Relaxed structures from a DFT study of an O vacancy in amorphous InGaZnO4 of low density (5.53 g/cm³)

They can include metastable forms and reference structures, such as a clean host or a free molecule. Learned potentials proposed many of the starting structures, and made any amorphous part.

A periodic cell (Ga24In24O95Zn24, charge +2), relaxed in HSE06:
167
Lattice="13.1285 0 0 0 13.1285 0 0 0 13.1285" pbc="T T T"
O 7.653 0.14 0.124
Zn 6.137 3.621 0.102
Ga 11.468 0.298 0.189
Zn 13.125 10.709 0.287
O 11.189 11.536 0.437
Zn 1.387 0.669 0.466
In 5.606 9.953 0.511
O 1.843 7.058 0.564
O 3.52 4.035 0.698
O 0.51 4.059 0.669
Ga 6.009 0.4 0.783
In 9.99 6.512 0.793
O 6.09 8.036 0.753
Zn 9.788 10.018 0.762
O 3.506 9.723 0.929
O 5.117 11.935 0.931
O 10.732 8.451 1.02
Zn 9.338 2.9 1.248
O 5.959 5.262 1.185
O 7.939 10.598 1.158
O 12.821 0.964 1.258
O 10.652 4.491 1.262
Zn 0.392 5.983 1.318
Ga 2.212 8.543 1.502
In 3.141 11.683 1.457
Zn 4.034 2.143 1.809
O 0.643 9.691 1.837
O 2.776 0.584 1.925
Zn 12.972 2.637 2.003
Ga 4.359 4.983 2.102
Zn 12.122 8.532 2.263
O 5.808 1.248 2.377
O 8.752 6.532 2.397
In 6.69 6.974 2.457
O 12.96 6.878 2.87
O 9.612 2.656 3.105
O 4.582 6.51 3.113
O 4.151 3.509 3.161
In 7.719 10.766 3.22
O 2.463 8.35 3.292
Zn 10.848 4.146 3.428
O 12.725 3.6 3.518
O 7.157 8.83 3.499
O 2.844 11.406 3.686
O 5.836 11.607 3.744
Zn 1.452 9.956 3.777
Zn 2.604 0.305 3.902
Ga 5.984 0.348 3.944
O 11.039 8.215 4.133
In 9.32 6.917 4.33
Ga 3.689 7.55 4.328
O 7.705 0.434 4.524
Ga 8.841 1.912 4.543
O 7.152 6.387 4.496
O 9.282 11.032 4.492
O 1.834 1.834 4.639
Ga 12.705 7.438 4.594
Ga 4.414 10.811 4.666
O 4.44 0.867 4.87
O 10.425 5.279 4.922
Ga 0.597 3.143 4.975
O 0.419 9.034 5.035
O 4.675 9.008 4.965
In 3.635 3.061 5.076
Ga 6.95 4.835 5.34
Zn 10.261 9.586 5.282
O 7.886 3.208 5.46
O 1.965 4.293 5.484
In 6.723 8.573 5.508
O 10 1.052 5.729
Zn 9.014 12.493 5.707
O 5.225 4.423 5.76
O 13.046 6.291 5.98
O 3.131 6.848 5.975
O 8.796 8.185 5.969
O 12.513 3.203 6.343
O 4.379 11.572 6.317
Ga 1.648 5.8 6.408
O 7.016 10.451 6.591
Ga 4.238 0.357 6.685
In 11.421 5.017 6.751
Zn 0.271 9.657 6.79
O 11.37 9.943 6.822
In 11.508 1.553 7.022
O 7.7 5.222 7.02
O 4.093 2.438 7.112
O 12.667 12.894 7.18
Ga 8.298 3.496 7.303
O 6.267 7.723 7.379
O 2.606 0.409 7.493
Ga 5.298 3.798 7.483
O 10.055 3.416 7.657
In 4.404 6.991 7.675
O 1.538 10.756 7.673
Ga 5.731 11.345 7.658
O 9.309 11.955 7.691
O 10.536 6.707 7.817
In 8.3 7.023 7.784
Zn 11.3 11.688 7.805
O 5.649 0.089 7.865
Ga 8.338 10.341 7.883
Ga 1.195 12.514 7.924
O 6.769 2.958 8.168
O 1.562 5.702 8.275
O 4.586 5.112 8.536
O 0.111 8.543 8.522
In 11.127 8.675 8.475
Zn 2.848 2.039 8.559
O 3.044 8.079 8.727
O 9.01 8.88 8.765
Zn 2.964 10.03 8.785
O 11.951 4.817 8.94
O 11.383 1.302 9.085
O 1.141 2.461 9.123
Ga 1.397 7.369 9.067
O 4.75 10.651 9.104
Zn 6.061 1.529 9.192
O 7.211 11.03 9.174
Zn 8.357 12.643 9.398
O 11.632 10.642 9.457
Ga 10.626 5.985 9.635
In 10.695 3.109 9.729
In 0.711 4.344 9.723
O 8.725 6.134 9.696
O 1.177 12.713 9.825
Zn 0.32 10.037 9.963
O 4.3 2.482 10.111
Zn 6.041 9.532 10.06
In 13.08 1.18 10.327
O 8.736 2.76 10.3
O 6.883 0.396 10.471
In 4.325 4.667 10.533
O 10.999 7.632 10.478
Zn 5.431 12.116 10.493
O 2.114 10.205 10.575
O 0.807 7.03 10.797
O 6.751 7.986 10.763
In 8.798 8.042 10.954
O 12.565 3.11 11.116
O 10.426 4.767 11.143
O 9.355 12.574 11.086
O 2.226 4.616 11.213
Ga 2.195 11.898 11.178
O 3.786 12.853 11.223
In 8.295 4.623 11.284
In 11.026 11.234 11.334
O 4.199 6.555 11.404
O 6.197 4.694 11.498
Ga 3.875 1.506 11.636
Ga 12.434 7.733 11.728
O 6.117 10.695 11.749
O 12.282 12.979 11.711
In 8.537 1.402 11.848
Zn 2.414 6.725 11.91
O 12.617 9.574 11.865
O 9.356 9.891 11.852
O 2.181 1.912 12.317
In 6.069 6.709 12.316
In 7.964 11.463 12.263
O 8.474 6.51 12.451
In 11.776 4.214 12.663
Ga 2.048 3.705 12.822
O 12.084 6.382 12.949
O 5.095 1.82 13.016
O 8.013 3.198 12.994
O 1.624 11.916 13.006
O 10.305 1.676 13.086

A periodic cell (Ga24In24O95Zn24, charge +2), relaxed in r2SCAN:
167
Lattice="13.1285 0 0 0 13.1285 0 0 0 13.1285" pbc="T T T"
Ga 11.704 0.289 0.031
Zn 6.166 3.508 0.045
O 2.817 2.294 0.061
O 11.804 6.982 0.111
O 7.71 0.01 0.234
Zn 1.528 0.688 0.219
Zn 0.122 10.705 0.349
In 9.969 6.104 0.394
O 1.394 7.465 0.435
O 11.48 11.637 0.477
O 0.43 4.215 0.629
O 3.1 5.288 0.631
Ga 5.991 0.345 0.715
O 6.152 7.944 0.691
In 5.638 9.885 0.667
O 12.973 1.426 0.844
O 5.113 11.865 0.99
O 5.95 5.147 1.121
Zn 0.13 6.109 1.213
O 3.551 9.486 1.217
Zn 9.25 2.758 1.308
O 10.611 4.331 1.288
O 7.878 10.431 1.444
In 3.159 11.527 1.621
Zn 3.84 1.924 1.791
Ga 2.074 8.514 1.751
O 2.586 0.374 2.003
Ga 4.293 5.114 1.992
O 8.914 6.984 1.994
O 0.587 9.741 2.045
Zn 8.891 8.931 2.117
Zn 0.441 2.679 2.193
O 5.646 1.226 2.298
In 6.708 6.844 2.364
Zn 12.132 8.751 2.685
O 3.895 3.55 2.85
O 12.609 6.864 2.854
O 9.67 2.521 3.11
O 4.726 6.488 3.18
O 12.802 3.893 3.418
Zn 10.901 4.063 3.353
O 10.388 8.757 3.426
In 7.647 11.089 3.449
O 2.176 7.628 3.459
O 7.247 8.842 3.484
O 2.876 10.939 3.635
Zn 1.744 0.275 3.739
O 5.675 11.594 3.797
Ga 5.861 0.341 3.869
O 1.628 2.173 3.909
Zn 1.018 10.445 3.993
O 7.527 5.937 4.056
In 9.47 6.851 4.126
O 7.688 0.226 4.197
Ga 0.505 7.173 4.315
Ga 3.758 7.428 4.415
Ga 8.81 1.715 4.47
Ga 4.304 10.718 4.737
O 9.19 11.002 4.741
O 0.647 12.215 4.652
In 3.743 3.001 4.837
O 10.498 5.248 4.847
O 0.095 8.928 4.796
O 4.502 0.996 4.883
Ga 0.557 3.336 4.905
O 4.699 8.913 5.007
Ga 7.063 4.655 5.198
Zn 10.242 9.505 5.27
O 7.851 2.962 5.435
In 6.811 8.664 5.516
O 5.306 4.298 5.6
O 9.88 0.981 5.793
O 0.29 6.075 5.775
O 8.87 8.017 5.834
O 2.072 3.895 5.899
Zn 9.09 12.409 5.942
O 3.288 6.677 6.065
O 12.446 3.182 6.233
O 4.321 11.581 6.344
Ga 1.029 12.331 6.466
Ga 4.157 0.389 6.647
Ga 1.88 5.6 6.593
In 11.436 5.007 6.721
Zn 0.168 9.386 6.673
O 7.001 10.474 6.672
O 2.293 0.498 6.765
O 11.336 9.85 6.805
O 7.813 5.109 6.854
In 11.441 1.551 7.031
O 4.043 2.407 7.063
O 1.521 10.671 7.074
O 12.546 12.878 7.169
Ga 8.293 3.354 7.272
O 6.389 7.598 7.263
Ga 5.269 3.765 7.393
Zn 2.214 2.293 7.575
O 10.071 3.344 7.634
In 8.409 6.894 7.69
Ga 5.638 11.353 7.742
O 10.639 6.661 7.807
In 4.495 7.13 7.834
Zn 11.322 11.614 7.861
O 9.32 11.877 7.861
O 5.43 0.077 7.974
Ga 8.244 10.326 8.039
O 6.731 2.921 8.14
O 4.602 5.121 8.441
O 1.571 5.641 8.405
Zn 2.845 10.174 8.41
O 0.157 8.549 8.546
In 11.132 8.63 8.527
O 2.95 8.163 8.682
O 8.97 8.801 8.743
O 0.916 2.467 8.83
O 4.693 10.271 8.889
O 11.94 4.739 8.999
O 11.347 1.173 9.084
Ga 1.407 7.332 9.177
Zn 5.9 1.538 9.252
O 7.099 11.107 9.278
O 11.559 10.564 9.486
Zn 8.499 12.606 9.527
O 8.824 6.018 9.648
In 10.771 3.031 9.751
In 0.707 4.273 9.835
Ga 10.711 5.914 9.772
Zn 0.289 10.121 9.936
O 1.935 10.975 10.008
In 0.085 1.05 10.149
Zn 5.927 9.537 10.14
O 4.389 2.485 10.182
O 8.836 2.713 10.316
O 7.088 0.524 10.418
In 4.296 4.589 10.446
O 11.057 7.603 10.495
O 6.699 7.92 10.621
O 0.817 6.904 10.886
In 8.751 8.02 10.894
Zn 5.896 12.182 10.855
O 12.588 2.918 11.057
O 2.264 4.399 11.197
In 8.289 4.533 11.197
O 1.903 0.755 11.262
O 4.134 6.557 11.252
Ga 2.455 12.074 11.316
O 9.404 12.422 11.263
O 6.186 4.635 11.45
O 10.523 4.773 11.44
O 4.176 12.762 11.393
In 11.082 11.063 11.48
O 12.391 12.843 11.496
Ga 3.808 1.502 11.625
Ga 12.535 7.784 11.775
O 12.787 9.622 11.832
In 8.539 1.295 11.871
O 6.348 10.568 11.902
O 9.491 9.653 11.975
Zn 2.54 6.721 12.234
In 6.02 6.653 12.2
O 8.321 6.421 12.323
In 8.261 11.215 12.642
O 5.328 1.759 12.828
In 11.754 3.425 12.869
O 10.433 1.655 13.009
O 8.07 3.118 13
Ga 2.106 3.974 12.988
O 1.79 11.749 13.075

A periodic cell (Ga24In24O95Zn24, charge +2), relaxed in HSE06:
167
Lattice="13.1285 0 0 0 13.1285 0 0 0 13.1285" pbc="T T T"
Ga 11.714 0.297 0.027
Zn 6.184 3.508 0.042
O 2.789 2.3 0.052
O 11.797 6.957 0.075
O 7.714 0.006 0.213
Zn 1.544 0.673 0.243
Zn 0.115 10.706 0.345
In 9.961 6.129 0.419
O 1.404 7.468 0.429
O 11.475 11.645 0.452
O 0.398 4.206 0.607
In 5.633 9.869 0.645
Ga 6.014 0.329 0.749
O 3.065 5.267 0.659
O 6.162 7.939 0.695
O 12.989 1.365 0.885
O 5.143 11.841 1.014
O 5.94 5.147 1.125
Zn 0.134 6.121 1.193
O 3.554 9.486 1.185
Zn 9.262 2.749 1.295
O 10.589 4.344 1.266
O 7.895 10.43 1.454
In 3.183 11.521 1.615
Ga 2.076 8.522 1.738
Zn 3.894 1.92 1.762
O 2.639 0.363 2
Ga 4.285 5.101 1.992
O 8.899 6.98 2.009
O 0.589 9.741 2.038
Zn 8.891 8.923 2.135
Zn 0.4 2.68 2.18
O 5.697 1.2 2.334
In 6.695 6.831 2.366
Zn 12.14 8.754 2.729
O 12.635 6.873 2.842
O 3.931 3.53 2.855
O 9.645 2.536 3.11
O 4.721 6.478 3.176
O 12.774 3.877 3.42
Zn 10.88 4.07 3.353
O 2.191 7.641 3.448
O 10.381 8.736 3.445
O 7.244 8.834 3.506
In 7.635 11.054 3.453
O 2.909 10.903 3.61
Zn 1.756 0.299 3.716
O 5.698 11.595 3.832
Ga 5.879 0.338 3.912
O 1.617 2.187 3.9
Zn 1.043 10.447 3.972
O 7.514 5.926 4.05
In 9.437 6.854 4.144
O 7.695 0.236 4.272
Ga 0.526 7.175 4.3
Ga 3.762 7.427 4.408
Ga 8.811 1.734 4.481
O 0.691 12.215 4.634
Ga 4.313 10.713 4.741
O 9.172 11.01 4.735
In 3.747 2.997 4.834
O 10.493 5.271 4.845
O 0.114 8.928 4.783
O 4.509 1.003 4.901
Ga 0.55 3.342 4.896
O 4.702 8.906 5.006
Ga 7.05 4.66 5.206
Zn 10.212 9.511 5.275
O 7.855 2.982 5.441
In 6.797 8.661 5.534
O 5.301 4.287 5.612
O 0.306 6.069 5.744
O 9.892 0.995 5.785
O 8.843 8.011 5.843
O 2.072 3.888 5.887
Zn 9.04 12.439 5.921
O 3.291 6.662 6.052
O 12.448 3.189 6.236
O 4.32 11.581 6.342
Ga 1.022 12.33 6.454
Ga 1.876 5.593 6.578
Ga 4.148 0.388 6.655
In 11.412 4.999 6.715
Zn 0.161 9.394 6.662
O 6.983 10.458 6.686
O 2.287 0.49 6.768
O 11.327 9.83 6.803
O 7.805 5.122 6.854
In 11.45 1.546 7.006
O 4.037 2.405 7.07
O 1.506 10.679 7.087
O 12.515 12.863 7.108
Ga 8.286 3.373 7.272
O 6.371 7.585 7.267
Ga 5.257 3.757 7.401
Zn 2.196 2.285 7.552
O 10.062 3.356 7.628
In 8.398 6.898 7.697
Ga 5.626 11.351 7.749
O 10.632 6.656 7.801
In 4.483 7.101 7.816
Zn 11.305 11.603 7.843
O 9.3 11.881 7.843
O 5.419 0.073 7.978
Ga 8.241 10.328 8.036
O 6.728 2.926 8.137
O 1.557 5.65 8.387
Zn 2.839 10.169 8.429
O 4.598 5.112 8.457
O 0.15 8.55 8.539
In 11.129 8.628 8.521
O 2.958 8.146 8.666
O 8.97 8.802 8.734
O 0.966 2.476 8.873
O 4.689 10.29 8.91
O 11.943 4.744 8.991
O 11.403 1.211 9.053
Ga 1.404 7.338 9.16
Zn 5.899 1.541 9.253
O 7.102 11.102 9.277
O 11.55 10.566 9.48
Zn 8.482 12.592 9.532
O 8.82 6.022 9.643
In 10.782 3.038 9.725
In 0.713 4.284 9.824
Ga 10.704 5.915 9.752
Zn 0.278 10.12 9.937
O 1.933 10.957 10.034
Zn 5.937 9.548 10.146
In 0.096 1.083 10.176
O 4.415 2.497 10.239
O 8.866 2.711 10.324
O 7.085 0.531 10.426
In 4.309 4.593 10.465
O 11.053 7.6 10.476
O 6.719 7.938 10.648
O 0.822 6.935 10.872
In 8.763 8.023 10.89
Zn 5.891 12.197 10.879
O 12.588 2.943 11.053
O 2.257 4.434 11.198
In 8.305 4.529 11.193
O 1.902 0.741 11.267
O 4.161 6.539 11.286
Ga 2.453 12.071 11.325
O 9.397 12.421 11.264
O 10.519 4.766 11.405
O 4.17 12.767 11.421
O 6.212 4.646 11.453
In 11.079 11.076 11.469
O 12.373 12.864 11.481
Ga 3.799 1.501 11.653
Ga 12.526 7.787 11.757
O 12.764 9.623 11.828
In 8.556 1.29 11.862
O 6.357 10.581 11.913
O 9.486 9.666 11.954
Zn 2.539 6.71 12.224
In 6.047 6.656 12.199
O 8.35 6.421 12.314
In 8.269 11.211 12.652
In 11.717 3.475 12.829
O 5.282 1.756 12.92
O 10.453 1.673 13.004
O 8.073 3.098 12.983
Ga 2.079 3.973 12.98
O 1.8 11.741 13.084

A periodic cell (Ga24In24O95Zn24, charge +2), relaxed in r2SCAN:
167
Lattice="13.1285 0 0 0 13.1285 0 0 0 13.1285" pbc="T T T"
O 2.839 2.308 0.09
Zn 6.086 3.568 0.06
O 7.655 0.071 0.23
Zn 1.519 0.709 0.244
O 11.548 7.518 0.324
In 9.922 6.22 0.413
Zn 0.039 10.782 0.393
O 11.356 11.666 0.443
O 1.316 7.538 0.511
O 0.287 4.129 0.573
Ga 5.929 0.419 0.69
O 6.071 8.012 0.725
In 5.605 9.966 0.676
O 12.934 1.229 0.899
O 5.029 11.948 0.919
O 2.652 5.254 1.011
O 5.705 5.208 1.087
O 3.516 9.556 1.225
O 10.569 4.431 1.329
Zn 9.188 2.879 1.363
O 7.845 10.475 1.45
Zn 0.696 5.896 1.518
In 3.116 11.595 1.65
Ga 2.03 8.629 1.804
Zn 3.746 1.966 1.927
Zn -0.001 2.634 2.044
O 8.79 7.019 1.985
O 0.485 9.755 2.045
O 2.506 0.443 2.081
Ga 4.139 5.13 2.116
Zn 12.017 8.373 2.092
Zn 8.878 8.971 2.139
O 5.586 1.279 2.277
In 6.6 6.905 2.397
O 12.744 6.701 2.862
O 3.881 3.548 2.975
O 9.698 2.576 3.129
O 4.634 6.525 3.251
O 10.469 8.665 3.31
Zn 10.944 4.136 3.374
O 12.843 3.684 3.478
O 2.123 7.769 3.532
O 7.253 8.877 3.489
In 7.666 11.146 3.469
O 2.811 10.976 3.634
O 5.665 11.65 3.718
Zn 1.729 0.286 3.825
Ga 5.875 0.4 3.855
O 7.492 5.893 3.992
Zn 0.88 10.5 3.968
O 7.713 0.254 4.122
In 9.405 6.872 4.1
Ga 0.403 7.338 4.367
Ga 8.834 1.73 4.47
Ga 3.7 7.514 4.495
O 1.844 2 4.579
Ga 4.3 10.759 4.669
O 9.286 10.994 4.673
O 10.539 5.328 4.825
O 0.701 12.229 4.817
O 13.106 9.048 4.865
O 4.622 1.075 4.975
In 3.699 3.054 5.006
Ga 0.676 3.327 5.008
O 4.737 8.98 4.952
Zn 10.451 9.508 5.116
Ga 7.035 4.663 5.19
O 7.825 2.954 5.431
In 6.83 8.709 5.52
O 2.101 4.381 5.566
O 9.954 0.978 5.743
O 5.293 4.39 5.661
O 8.886 8.037 5.808
O 0.178 6.366 5.941
Zn 9.242 12.37 5.913
O 3.228 6.963 6.218
O 12.505 3.313 6.304
O 4.366 11.607 6.278
Ga 1.823 5.812 6.631
O 7.059 10.537 6.624
Ga 1.139 12.372 6.624
Ga 4.2 0.379 6.65
In 11.489 5.149 6.703
Zn 0.163 9.427 6.73
O 7.845 5.148 6.81
O 11.301 9.916 6.812
In 11.515 1.606 6.972
O 4.044 2.531 7.158
Ga 8.279 3.395 7.246
O 1.513 10.671 7.217
O 12.621 12.946 7.248
O 2.456 0.368 7.255
O 6.397 7.627 7.251
Ga 5.263 3.917 7.456
O 10.061 3.366 7.574
In 8.409 6.936 7.666
Ga 5.645 11.329 7.685
O 10.62 6.721 7.85
Zn 11.348 11.681 7.854
O 9.33 11.93 7.868
O 5.451 0.057 7.994
In 4.503 7.351 7.955
Ga 8.257 10.384 8.027
O 6.729 3.03 8.186
Zn 2.681 2.02 8.382
O 4.609 5.277 8.514
O 1.498 5.679 8.459
In 11.094 8.702 8.537
Zn 2.849 10.139 8.504
O 0.112 8.575 8.606
O 4.764 10.022 8.661
O 8.93 8.846 8.753
O 0.963 2.443 8.899
O 11.292 1.191 9.023
O 11.876 4.792 9.05
O 2.902 8.156 8.953
Zn 5.905 1.575 9.184
Ga 1.313 7.345 9.279
O 7.067 11.155 9.256
O 11.558 10.626 9.478
Zn 8.496 12.662 9.524
In 10.716 3.052 9.625
O 8.796 6.07 9.665
In 0.652 4.261 9.831
Ga 10.685 6.005 9.812
Zn 0.285 10.168 9.941
O 4.183 2.469 10.043
In 0.002 1.062 10.145
Zn 5.941 9.622 10.148
O 1.974 10.939 10.093
O 7.091 0.619 10.394
O 8.862 2.841 10.404
In 4.217 4.642 10.458
O 11.009 7.689 10.541
O 6.589 7.937 10.632
In 8.655 8.061 10.89
Zn 5.921 12.283 10.885
O 12.454 2.946 11.019
O 0.687 6.949 11.001
O 2.198 4.401 11.243
In 8.225 4.636 11.228
O 1.863 0.785 11.283
O 9.371 12.505 11.275
O 4.153 12.801 11.327
O 6.109 4.659 11.439
Ga 2.429 12.105 11.355
O 4.015 6.505 11.46
In 11.029 11.088 11.455
O 12.332 12.868 11.484
Ga 3.775 1.523 11.612
O 10.494 5.037 11.595
O 12.767 9.726 11.841
In 8.492 1.378 11.903
Ga 12.426 7.907 11.88
O 9.406 9.72 11.909
O 6.326 10.639 11.894
Zn 2.372 6.834 12.241
In 5.942 6.694 12.256
O 8.213 6.485 12.351
O 5.348 1.803 12.704
In 8.25 11.28 12.67
In 11.567 3.579 12.767
O 10.389 1.741 13.029
O 8.008 3.207 13.05
Ga 2.012 3.929 13.011
Ga 11.597 0.312 13.121
O 1.753 11.799 13.111

A periodic cell (Ga24In24O95Zn24, charge +2), relaxed in HSE06:
167
Lattice="13.1285 0 0 0 13.1285 0 0 0 13.1285" pbc="T T T"
Ga 11.62 0.314 0.025
O 2.82 2.32 0.085
Zn 6.127 3.57 0.069
O 7.692 0.067 0.234
Zn 1.541 0.697 0.269
O 11.542 7.533 0.306
In 9.931 6.233 0.43
Zn 0.051 10.786 0.377
O 11.364 11.665 0.434
O 1.351 7.513 0.483
O 0.277 4.117 0.566
O 6.084 8.001 0.74
In 5.619 9.945 0.66
Ga 5.985 0.394 0.755
O 12.959 1.173 0.97
O 2.651 5.218 1.047
O 5.09 11.916 0.976
O 5.722 5.204 1.109
O 3.528 9.551 1.189
O 10.564 4.442 1.32
Zn 9.213 2.864 1.359
Zn 0.723 5.896 1.51
O 7.864 10.46 1.458
In 3.156 11.58 1.638
Ga 2.046 8.617 1.765
Zn 3.837 1.952 1.881
Zn 0.008 2.65 2.034
O 8.784 6.995 2.006
O 0.497 9.729 2.01
O 2.588 0.424 2.059
Ga 4.154 5.115 2.118
Zn 12.015 8.363 2.093
Zn 8.875 8.945 2.149
O 5.662 1.245 2.342
In 6.598 6.882 2.402
O 12.759 6.701 2.843
O 3.932 3.525 2.966
O 9.68 2.59 3.14
O 4.637 6.513 3.251
O 10.461 8.64 3.326
Zn 10.93 4.142 3.38
O 12.825 3.696 3.475
O 2.135 7.757 3.497
O 7.246 8.864 3.516
In 7.651 11.093 3.471
O 2.845 10.947 3.611
Zn 1.738 0.297 3.774
O 5.692 11.639 3.782
Ga 5.906 0.381 3.922
Zn 0.896 10.476 3.912
O 7.466 5.901 4.02
In 9.373 6.872 4.124
O 7.732 0.246 4.222
Ga 0.416 7.33 4.344
Ga 8.828 1.756 4.487
O 1.829 2.026 4.49
Ga 3.697 7.512 4.471
Ga 4.299 10.752 4.69
O 9.258 10.996 4.673
O 0.691 12.215 4.715
O 10.522 5.342 4.83
O 0.019 9.031 4.852
O 4.629 1.066 5.001
In 3.704 3.028 4.971
Ga 0.652 3.32 4.99
O 4.724 8.967 4.967
Zn 10.415 9.517 5.116
Ga 7.01 4.672 5.214
O 7.825 2.982 5.441
In 6.805 8.701 5.543
O 2.091 4.273 5.68
O 5.275 4.357 5.679
O 9.939 0.998 5.752
O 8.847 8.025 5.824
O 0.183 6.318 5.89
Zn 9.148 12.41 5.884
O 3.216 6.907 6.176
O 12.482 3.298 6.29
O 4.361 11.597 6.302
Ga 1.07 12.338 6.525
Ga 1.803 5.784 6.618
Ga 4.186 0.361 6.663
In 11.467 5.136 6.694
Zn 0.154 9.423 6.713
O 7.028 10.515 6.652
O 7.818 5.159 6.834
O 11.293 9.885 6.803
In 11.497 1.596 6.958
O 2.381 0.38 7.07
O 12.556 12.919 7.13
O 4.008 2.499 7.151
O 1.494 10.684 7.187
Ga 8.263 3.408 7.256
O 6.363 7.624 7.274
Ga 5.231 3.872 7.467
O 10.044 3.374 7.582
In 8.395 6.939 7.68
Ga 5.641 11.347 7.721
O 10.617 6.713 7.843
Zn 11.314 11.666 7.827
O 9.304 11.935 7.843
In 4.47 7.259 7.909
O 5.421 0.069 8.017
Zn 2.383 2.1 7.97
Ga 8.254 10.383 8.026
O 6.712 3.007 8.172
O 1.474 5.703 8.445
O 4.583 5.232 8.525
In 11.089 8.701 8.531
Zn 2.837 10.17 8.495
O 0.103 8.593 8.593
O 8.932 8.843 8.745
O 4.732 10.142 8.764
O 0.918 2.502 8.931
O 2.914 8.157 8.882
O 11.367 1.216 9.009
O 11.873 4.8 9.06
Zn 5.874 1.588 9.231
Ga 1.316 7.375 9.243
O 7.087 11.154 9.263
O 11.538 10.635 9.47
Zn 8.474 12.646 9.534
In 10.742 3.051 9.605
O 8.797 6.078 9.67
Ga 10.678 6.011 9.802
In 0.651 4.318 9.858
Zn 0.269 10.19 9.931
O 1.951 10.976 10.083
In 0.02 1.11 10.208
O 4.321 2.539 10.201
Zn 5.941 9.63 10.162
O 7.092 0.627 10.421
O 8.917 2.851 10.431
In 4.262 4.641 10.497
O 11.009 7.695 10.523
O 6.625 7.973 10.673
In 8.68 8.075 10.897
Zn 5.912 12.299 10.92
O 12.461 2.985 11.032
O 0.689 6.991 10.967
In 8.264 4.644 11.245
O 1.86 0.791 11.294
O 2.189 4.474 11.264
O 9.372 12.51 11.278
In 11.032 11.115 11.447
Ga 2.43 12.122 11.353
O 4.15 12.82 11.383
O 6.165 4.696 11.47
O 4.059 6.502 11.465
O 12.321 12.898 11.496
O 10.502 5.062 11.599
Ga 3.798 1.54 11.662
O 12.756 9.737 11.824
In 8.524 1.372 11.902
Ga 12.417 7.924 11.861
O 9.417 9.742 11.895
O 6.344 10.658 11.915
Zn 2.374 6.82 12.178
In 5.981 6.709 12.257
O 8.254 6.505 12.353
In 8.266 11.279 12.683
In 11.551 3.607 12.759
O 5.317 1.795 12.854
O 10.422 1.75 13.046
O 8.035 3.189 13.039
Ga 2.004 3.935 13.011
O 1.777 11.79 13.111
